Relaxed surfaces of SrCu4As2 (R-3m)

Miller indices refer to the conventional cell with roughly a = 4.2 Å, c = 23.5 Å. A slab's termination, or an adsorbate's site, needn't be the most stable one. Unless it was free, the lattice is the bulk crystal's, which may come from another functional.

A (10-14) slab (6 As, 12 Cu and 3 Sr atoms), relaxed in r2SCAN with the first 7 atoms held:
21
Lattice="4.1592 0 0 0 9.216 0 0 0 24.1385" pbc="T T F"
Cu 2.08 0.671 10.774
Cu 0 2.037 11.347
As 2.08 7.815 12.039
As 2.08 3.109 12.099
Sr 0 5.462 12.069
Cu 0 8.887 12.791
Cu 2.08 1.037 13.364
Cu 0 8.01 8.128
Cu 2.08 0.085 8.432
As 0 1.162 8.785
Sr 2.08 3.566 8.859
As 0 5.854 8.898
Cu 2.08 6.948 9.59
Cu 0 8.438 10.455
Cu 0 2.485 13.684
Cu 2.08 3.976 14.548
As 0 5.07 15.241
Sr 2.08 7.357 15.28
As 0 0.546 15.353
Cu 2.08 1.622 15.707
Cu 0 2.913 16.01

A (10-14) slab (6 As, 12 Cu and 3 Sr atoms), relaxed in r2SCAN with the first 13 atoms held:
21
Lattice="4.1592 0 0 0 9.216 0 0 0 24.1385" pbc="T T F"
Cu 0 8.01 6.878
Cu 2.08 0.085 7.182
As 0 1.162 7.535
Sr 2.08 3.566 7.609
As 0 5.854 7.648
Cu 2.08 6.948 8.34
Cu 0 8.438 9.205
Cu 2.08 0.671 9.524
Cu 0 2.037 10.097
As 2.08 3.109 10.849
Sr 0 5.462 10.819
As 2.08 7.815 10.789
Cu 0 8.887 11.541
Cu 2.08 0.935 11.974
Cu 0 2.395 12.438
Cu 2.08 4.016 13.26
As 0 5.09 13.988
Sr 2.08 7.373 14.036
As 0 0.545 14.138
Cu 2.08 1.65 14.303
Cu 0 2.931 14.738

A (10-14) slab with H added as an adsorbate (12 As, 24 Cu, 1 H and 6 Sr atoms), relaxed in r2SCAN with the first 26 atoms held:
43
Lattice="8.3184 0 0 0 9.216 0 0 0 24.1385" pbc="T T F"
Cu 0 8.01 6.878
Cu 4.159 8.01 6.878
Cu 2.08 0.085 7.182
Cu 6.239 0.085 7.182
As 0 1.162 7.535
As 4.159 1.162 7.535
Sr 2.08 3.566 7.609
Sr 6.239 3.566 7.609
As 0 5.854 7.648
As 4.159 5.854 7.648
Cu 2.08 6.948 8.34
Cu 6.239 6.948 8.34
Cu 0 8.438 9.205
Cu 4.159 8.438 9.205
Cu 2.08 0.671 9.524
Cu 6.239 0.671 9.524
Cu 0 2.037 10.097
Cu 4.159 2.037 10.097
As 2.08 3.109 10.849
As 6.239 3.109 10.849
Sr 0 5.462 10.819
Sr 4.159 5.462 10.819
As 2.08 7.815 10.789
As 6.239 7.815 10.789
Cu 0 8.887 11.541
Cu 4.159 8.887 11.541
Cu 6.14 0.984 11.953
Cu 2.093 1.033 12.138
Cu 8.188 2.476 12.488
Cu 2.023 4.123 12.983
Cu 4.217 2.69 13.241
Cu 6.322 4.065 13.205
As 4.306 0.421 13.903
As 0.151 0.492 13.979
As 0.024 5.048 13.981
As 4.211 5.024 13.97
Sr 2.16 7.327 13.998
Sr 6.325 7.359 14.012
Cu 6.408 1.662 14.235
Cu 2.307 1.397 14.641
Cu 0.407 2.886 14.832
Cu 2.815 3.679 15.241
H 1.843 2.557 15.89

A (10-14) slab with H added as an adsorbate (12 As, 24 Cu, 1 H and 6 Sr atoms), relaxed in r2SCAN with the first 26 atoms held:
43
Lattice="8.3184 0 0 0 9.216 0 0 0 24.1385" pbc="T T F"
Cu 0 8.01 6.878
Cu 4.159 8.01 6.878
Cu 2.08 0.085 7.182
Cu 6.239 0.085 7.182
As 0 1.162 7.535
As 4.159 1.162 7.535
Sr 2.08 3.566 7.609
Sr 6.239 3.566 7.609
As 0 5.854 7.648
As 4.159 5.854 7.648
Cu 2.08 6.948 8.34
Cu 6.239 6.948 8.34
Cu 0 8.438 9.205
Cu 4.159 8.438 9.205
Cu 2.08 0.671 9.524
Cu 6.239 0.671 9.524
Cu 0 2.037 10.097
Cu 4.159 2.037 10.097
As 2.08 3.109 10.849
As 6.239 3.109 10.849
Sr 0 5.462 10.819
Sr 4.159 5.462 10.819
As 2.08 7.815 10.789
As 6.239 7.815 10.789
Cu 0 8.887 11.541
Cu 4.159 8.887 11.541
Cu 6.204 0.939 11.982
Cu 2.012 0.992 12.113
Cu 4.114 2.477 12.43
Cu 8.182 2.573 12.482
Cu 2.139 4.052 13.193
Cu 6.228 4.045 13.273
As 0.137 0.498 13.926
As 0.014 5.043 13.927
As 4.325 0.539 14.011
As 4.197 5.097 13.991
Sr 2.144 7.35 14.028
Sr 6.318 7.362 14.023
Cu 6.441 1.719 14.288
Cu 2.263 1.526 14.574
Cu 0.346 2.911 14.836
Cu 4.273 2.909 14.759
H 1.857 2.723 15.578

A (10-14) slab (12 As, 24 Cu and 6 Sr atoms), relaxed in r2SCAN with the first 26 atoms held:
42
Lattice="8.3184 0 0 0 9.216 0 0 0 24.1385" pbc="T T F"
Cu 0 8.01 6.878
Cu 4.159 8.01 6.878
Cu 2.08 0.085 7.182
Cu 6.239 0.085 7.182
As 0 1.162 7.535
As 4.159 1.162 7.535
Sr 2.08 3.566 7.609
Sr 6.239 3.566 7.609
As 0 5.854 7.648
As 4.159 5.854 7.648
Cu 2.08 6.948 8.34
Cu 6.239 6.948 8.34
Cu 0 8.438 9.205
Cu 4.159 8.438 9.205
Cu 2.08 0.671 9.524
Cu 6.239 0.671 9.524
Cu 0 2.037 10.097
Cu 4.159 2.037 10.097
As 2.08 3.109 10.849
As 6.239 3.109 10.849
Sr 0 5.462 10.819
Sr 4.159 5.462 10.819
As 2.08 7.815 10.789
As 6.239 7.815 10.789
Cu 0 8.887 11.541
Cu 4.159 8.887 11.541
Cu 2.094 0.985 12.019
Cu 6.108 0.981 11.966
Cu 8.177 2.297 12.468
Cu 1.986 3.992 12.96
Cu 6.374 4.042 13.372
As 4.225 0.551 13.869
Sr 2.162 7.46 14.004
Cu 4.236 2.889 14.06
As 0.107 5.15 14.128
As 4.217 5.165 14.053
Sr 6.302 7.455 14.058
As 0.112 0.578 14.265
Cu 6.334 1.64 14.285
Cu 2.177 1.696 14.389
Cu 0.108 2.947 14.784
Cu 2.288 4.196 15.217

A (10-14) slab with CH3 added as an adsorbate (12 As, 1 C, 24 Cu, 3 H and 6 Sr atoms), relaxed in r2SCAN with the first 26 atoms held:
46
Lattice="8.3184 0 0 0 9.216 0 0 0 24.1385" pbc="T T F"
Cu 0 8.01 6.878
Cu 4.159 8.01 6.878
Cu 2.08 0.085 7.182
Cu 6.239 0.085 7.182
As 0 1.162 7.535
As 4.159 1.162 7.535
Sr 2.08 3.566 7.609
Sr 6.239 3.566 7.609
As 0 5.854 7.648
As 4.159 5.854 7.648
Cu 2.08 6.948 8.34
Cu 6.239 6.948 8.34
Cu 0 8.438 9.205
Cu 4.159 8.438 9.205
Cu 2.08 0.671 9.524
Cu 6.239 0.671 9.524
Cu 0 2.037 10.097
Cu 4.159 2.037 10.097
As 2.08 3.109 10.849
As 6.239 3.109 10.849
Sr 0 5.462 10.819
Sr 4.159 5.462 10.819
As 2.08 7.815 10.789
As 6.239 7.815 10.789
Cu 0 8.887 11.541
Cu 4.159 8.887 11.541
Cu 6.345 0.986 11.957
Cu 2.073 1.027 12.114
Cu 4.297 2.465 12.488
Cu 2.144 4.083 13.01
Cu 6.156 4.069 13.219
Cu 8.255 2.706 13.317
As 8.167 0.423 13.9
As 4.006 0.51 14.004
As 8.287 5.019 13.988
As 4.139 5.083 13.964
Sr 2.003 7.339 13.978
Sr 6.159 7.363 14.002
Cu 6.075 1.665 14.243
Cu 1.854 1.445 14.577
Cu 3.8 2.913 14.825
Cu 1.392 3.707 15.304
C 2.4 2.608 16.631
H 2.079 1.598 16.905
H 3.476 2.666 16.867
H 1.921 3.294 17.354

A (10-14) slab with CH3 added as an adsorbate (12 As, 1 C, 24 Cu, 3 H and 6 Sr atoms), relaxed in r2SCAN with the first 26 atoms held:
46
Lattice="8.3184 0 0 0 9.216 0 0 0 24.1385" pbc="T T F"
Cu 0 8.01 6.878
Cu 4.159 8.01 6.878
Cu 2.08 0.085 7.182
Cu 6.239 0.085 7.182
As 0 1.162 7.535
As 4.159 1.162 7.535
Sr 2.08 3.566 7.609
Sr 6.239 3.566 7.609
As 0 5.854 7.648
As 4.159 5.854 7.648
Cu 2.08 6.948 8.34
Cu 6.239 6.948 8.34
Cu 0 8.438 9.205
Cu 4.159 8.438 9.205
Cu 2.08 0.671 9.524
Cu 6.239 0.671 9.524
Cu 0 2.037 10.097
Cu 4.159 2.037 10.097
As 2.08 3.109 10.849
As 6.239 3.109 10.849
Sr 0 5.462 10.819
Sr 4.159 5.462 10.819
As 2.08 7.815 10.789
As 6.239 7.815 10.789
Cu 0 8.887 11.541
Cu 4.159 8.887 11.541
Cu 2.08 0.914 11.968
Cu 6.239 1.036 12.192
Cu 0.13 2.558 12.46
Cu 4.029 2.558 12.46
Cu 6.239 4.015 13.177
Cu 2.08 4.087 13.294
As 0.007 0.521 13.94
As 4.152 0.521 13.94
As 4.164 5.072 13.96
As 8.314 5.072 13.96
Sr 2.08 7.365 14.015
Sr 6.239 7.351 13.998
Cu 2.08 1.739 14.261
Cu 6.239 1.466 14.698
Cu 4.325 2.898 14.808
Cu 8.153 2.898 14.808
C 6.239 2.615 16.361
H 5.382 3.271 16.599
H 7.096 3.271 16.599
H 6.239 1.813 17.107
